Relaxed structures: P4/mmm FePd(100) on Fm-3m Au(100)

5 cells of FePd(100) on 6 of Au(100), with [02-1] along [01-3]; the film is strained by +4.8% and −3.7% in the plane and −0.6% along its normal. The learned potential PET-MAD placed the film on the substrate, for up to three pairs of terminations. DFT then relaxed up to 6 Å on each side of the interface, with the rest of the substrate held and the rest of the film rigid, and the same atoms of each slab alone.

The interface (36 Au, 25 Fe and 25 Pd atoms), relaxed in r2SCAN+rVV10:
86
Lattice="2.9074 5.8147 0 -5.8147 5.8147 0 0 0 38.4" pbc="T T F"
Au -1.451 4.355 7.023
Au 1.456 4.355 7.023
Au -4.358 7.262 7.023
Au -1.451 7.262 7.023
Au 1.456 7.262 7.023
Au -1.451 10.17 7.023
Au 0.001 2.9 9.06
Au -2.906 5.807 9.06
Au 0.001 5.807 9.06
Au -2.906 8.715 9.06
Au 0.001 8.715 9.06
Au -2.906 11.622 9.06
Au -1.447 1.457 11.128
Au -4.354 4.364 11.128
Au -1.447 4.364 11.128
Au 1.46 4.364 11.128
Au -4.354 7.271 11.128
Au -1.447 7.271 11.128
Au 0.019 2.977 13.122
Au -2.912 5.751 13.125
Au -2.901 8.695 13.148
Au 0.009 0.034 13.153
Au 0.016 5.845 13.268
Au 0.001 8.697 13.264
Au -1.17 1.579 15.13
Au 1.502 4.209 15.15
Au -4.396 4.507 15.15
Au -1.72 7.157 15.128
Au -1.443 4.368 15.548
Au -4.351 7.265 16.115
Au 0.493 5.97 17.076
Au -0.454 8.565 17.072
Au -0.702 2.474 17.784
Au 1.78 3.648 17.839
Au -4.65 5.069 17.841
Au -2.169 6.246 17.78
Fe -2.597 3.809 19.34
Fe -0.273 4.907 19.341
Fe 2.033 6.077 19.318
Fe -4.342 7.266 19.321
Fe -1.995 8.455 19.317
Pd -0.567 2.602 20.523
Pd -2.302 6.115 20.521
Pd 0.019 7.266 20.471
Pd 1.763 3.773 20.562
Pd -4.631 4.943 20.562
Fe -2.593 3.776 21.892
Fe -0.276 4.941 21.892
Fe 2.047 6.103 21.887
Fe -4.342 7.266 21.895
Fe -2.009 8.428 21.887
Pd -0.562 2.611 23.189
Pd 1.763 3.778 23.204
Pd -4.631 4.939 23.204
Pd -2.307 6.105 23.189
Pd 0.019 7.266 23.181
Fe -2.597 3.777 24.509
Fe -0.271 4.94 24.509
Fe 2.054 6.103 24.509
Fe -4.342 7.266 24.509
Fe -2.016 8.429 24.509
Pd -0.562 2.614 25.85
Pd 1.764 3.777 25.85
Pd -4.632 4.94 25.85
Pd -2.307 6.103 25.85
Pd 0.019 7.266 25.85
Fe -2.597 3.777 27.192
Fe -0.271 4.94 27.192
Fe 2.054 6.103 27.192
Fe -4.342 7.266 27.192
Fe -2.016 8.429 27.192
Pd -0.562 2.614 28.533
Pd 1.764 3.777 28.533
Pd -4.632 4.94 28.533
Pd -2.307 6.103 28.533
Pd 0.019 7.266 28.533
Fe -2.597 3.777 29.875
Fe -0.271 4.94 29.875
Fe 2.054 6.103 29.875
Fe -4.342 7.266 29.875
Fe -2.016 8.429 29.875
Pd -0.562 2.614 31.216
Pd 1.764 3.777 31.216
Pd -4.632 4.94 31.216
Pd -2.307 6.103 31.216
Pd 0.019 7.266 31.216

The strained slab of P4/mmm FePd(100) alone (25 Fe and 25 Pd atoms), relaxed in r2SCAN+rVV10:
50
Lattice="2.9074 5.8147 0 -5.8147 5.8147 0 0 0 25.6" pbc="T T F"
Fe -2.597 3.771 7.047
Fe 2.056 6.095 7.047
Fe -0.27 4.933 7.05
Fe -4.343 7.258 7.052
Fe -2.013 8.423 7.051
Pd -0.561 2.607 8.073
Pd 1.765 3.769 8.074
Pd -4.631 4.933 8.074
Pd -2.306 6.097 8.074
Pd 0.021 7.259 8.073
Fe -2.596 3.77 9.48
Fe -0.27 4.933 9.481
Fe 2.057 6.096 9.48
Fe -4.341 7.259 9.482
Fe -2.013 8.422 9.482
Pd -0.561 2.608 10.798
Pd 1.766 3.771 10.799
Pd -4.63 4.934 10.798
Pd -2.304 6.096 10.799
Pd 0.022 7.259 10.798
Fe -2.595 3.771 12.129
Fe -0.269 4.934 12.129
Fe 2.057 6.097 12.129
Fe -4.339 7.259 12.129
Fe -2.014 8.422 12.129
Pd -0.56 2.608 13.471
Pd 1.766 3.771 13.471
Pd -4.63 4.934 13.471
Pd -2.304 6.096 13.471
Pd 0.022 7.259 13.471
Fe -2.595 3.771 14.812
Fe -0.269 4.934 14.812
Fe 2.057 6.097 14.812
Fe -4.339 7.259 14.812
Fe -2.014 8.422 14.812
Pd -0.56 2.608 16.154
Pd 1.766 3.771 16.154
Pd -4.63 4.934 16.154
Pd -2.304 6.096 16.154
Pd 0.022 7.259 16.154
Fe -2.595 3.771 17.495
Fe -0.269 4.934 17.495
Fe 2.057 6.097 17.495
Fe -4.339 7.259 17.495
Fe -2.014 8.422 17.495
Pd -0.56 2.608 18.837
Pd 1.766 3.771 18.837
Pd -4.63 4.934 18.837
Pd -2.304 6.096 18.837
Pd 0.022 7.259 18.837

The interface (36 Au, 25 Fe and 25 Pd atoms), relaxed in r2SCAN+rVV10:
86
Lattice="2.9074 5.8147 0 -5.8147 5.8147 0 0 0 38.4" pbc="T T F"
Au -1.451 4.355 6.953
Au 1.456 4.355 6.953
Au -4.358 7.262 6.953
Au -1.451 7.262 6.953
Au 1.456 7.262 6.953
Au -1.451 10.17 6.953
Au 0.001 2.9 8.99
Au -2.906 5.807 8.99
Au 0.001 5.807 8.99
Au -2.906 8.715 8.99
Au 0.001 8.715 8.99
Au -2.906 11.622 8.99
Au -1.447 1.457 11.058
Au -4.354 4.364 11.058
Au -1.447 4.364 11.058
Au 1.46 4.364 11.058
Au -4.354 7.271 11.058
Au -1.447 7.271 11.058
Au -2.917 5.758 13.037
Au -0.003 0.033 13.07
Au 0.016 2.976 13.062
Au -2.903 8.709 13.09
Au 0 5.849 13.206
Au -0.009 8.7 13.215
Au -1.157 1.551 15.054
Au 1.502 4.217 15.09
Au -4.397 4.571 15.081
Au -1.786 7.147 15.06
Au -1.47 4.347 15.418
Au -4.387 7.3 16.14
Au 0.38 5.995 16.913
Au -0.508 8.578 16.93
Au -0.771 2.556 17.699
Au -2.26 6.196 17.711
Au 1.684 3.733 17.821
Au -4.729 5.035 17.804
Pd -2.669 3.8 19.326
Pd -0.372 4.964 19.326
Pd 1.923 6.157 19.299
Pd -4.428 7.286 19.297
Pd -2.059 8.423 19.3
Fe -0.654 2.634 20.624
Fe 1.689 3.789 20.644
Fe -4.737 4.972 20.64
Fe -2.394 6.128 20.626
Fe -0.07 7.288 20.663
Pd -2.692 3.809 21.973
Pd -0.36 4.953 21.972
Pd 1.965 6.121 21.963
Pd -4.433 7.287 21.961
Pd -2.109 8.454 21.963
Fe -0.654 2.634 23.314
Fe 1.672 3.799 23.319
Fe -4.725 4.962 23.319
Fe -2.399 6.126 23.314
Fe -0.073 7.287 23.323
Pd -2.69 3.799 24.621
Pd -0.364 4.962 24.621
Pd 1.962 6.125 24.621
Pd -4.434 7.287 24.621
Pd -2.108 8.45 24.621
Fe -0.655 2.636 25.963
Fe 1.671 3.799 25.963
Fe -4.725 4.962 25.963
Fe -2.399 6.125 25.963
Fe -0.073 7.287 25.963
Pd -2.69 3.799 27.304
Pd -0.364 4.962 27.304
Pd 1.962 6.125 27.304
Pd -4.434 7.287 27.304
Pd -2.108 8.45 27.304
Fe -0.655 2.636 28.646
Fe 1.671 3.799 28.646
Fe -4.725 4.962 28.646
Fe -2.399 6.125 28.646
Fe -0.073 7.287 28.646
Pd -2.69 3.799 29.988
Pd -0.364 4.962 29.988
Pd 1.962 6.125 29.988
Pd -4.434 7.287 29.988
Pd -2.108 8.45 29.988
Fe -0.655 2.636 31.329
Fe 1.671 3.799 31.329
Fe -4.725 4.962 31.329
Fe -2.399 6.125 31.329
Fe -0.073 7.287 31.329

The strained slab of P4/mmm FePd(100) alone (25 Fe and 25 Pd atoms), relaxed in r2SCAN+rVV10:
50
Lattice="2.9074 5.8147 0 -5.8147 5.8147 0 0 0 25.6" pbc="T T F"
Pd -2.692 3.8 6.841
Pd -0.366 4.963 6.841
Pd 1.959 6.126 6.841
Pd -4.437 7.289 6.841
Pd -2.111 8.452 6.841
Fe -0.658 2.637 8.166
Fe 1.668 3.8 8.166
Fe -4.728 4.963 8.166
Fe -2.402 6.126 8.166
Fe -0.076 7.289 8.166
Pd -2.694 3.8 9.474
Pd -0.368 4.963 9.474
Pd 1.958 6.126 9.474
Pd -4.438 7.289 9.474
Pd -2.112 8.452 9.474
Fe -0.66 2.636 10.825
Fe 1.666 3.799 10.825
Fe -4.73 4.962 10.825
Fe -2.404 6.125 10.825
Fe -0.078 7.288 10.825
Pd -2.696 3.799 12.129
Pd -0.37 4.962 12.129
Pd 1.955 6.125 12.129
Pd -4.441 7.288 12.129
Pd -2.115 8.45 12.129
Fe -0.661 2.636 13.471
Fe 1.665 3.799 13.471
Fe -4.731 4.962 13.471
Fe -2.406 6.125 13.471
Fe -0.08 7.288 13.471
Pd -2.696 3.799 14.812
Pd -0.37 4.962 14.812
Pd 1.955 6.125 14.812
Pd -4.441 7.288 14.812
Pd -2.115 8.45 14.812
Fe -0.661 2.636 16.154
Fe 1.665 3.799 16.154
Fe -4.731 4.962 16.154
Fe -2.406 6.125 16.154
Fe -0.08 7.288 16.154
Pd -2.696 3.799 17.495
Pd -0.37 4.962 17.495
Pd 1.955 6.125 17.495
Pd -4.441 7.288 17.495
Pd -2.115 8.45 17.495
Fe -0.661 2.636 18.837
Fe 1.665 3.799 18.837
Fe -4.731 4.962 18.837
Fe -2.406 6.125 18.837
Fe -0.08 7.288 18.837
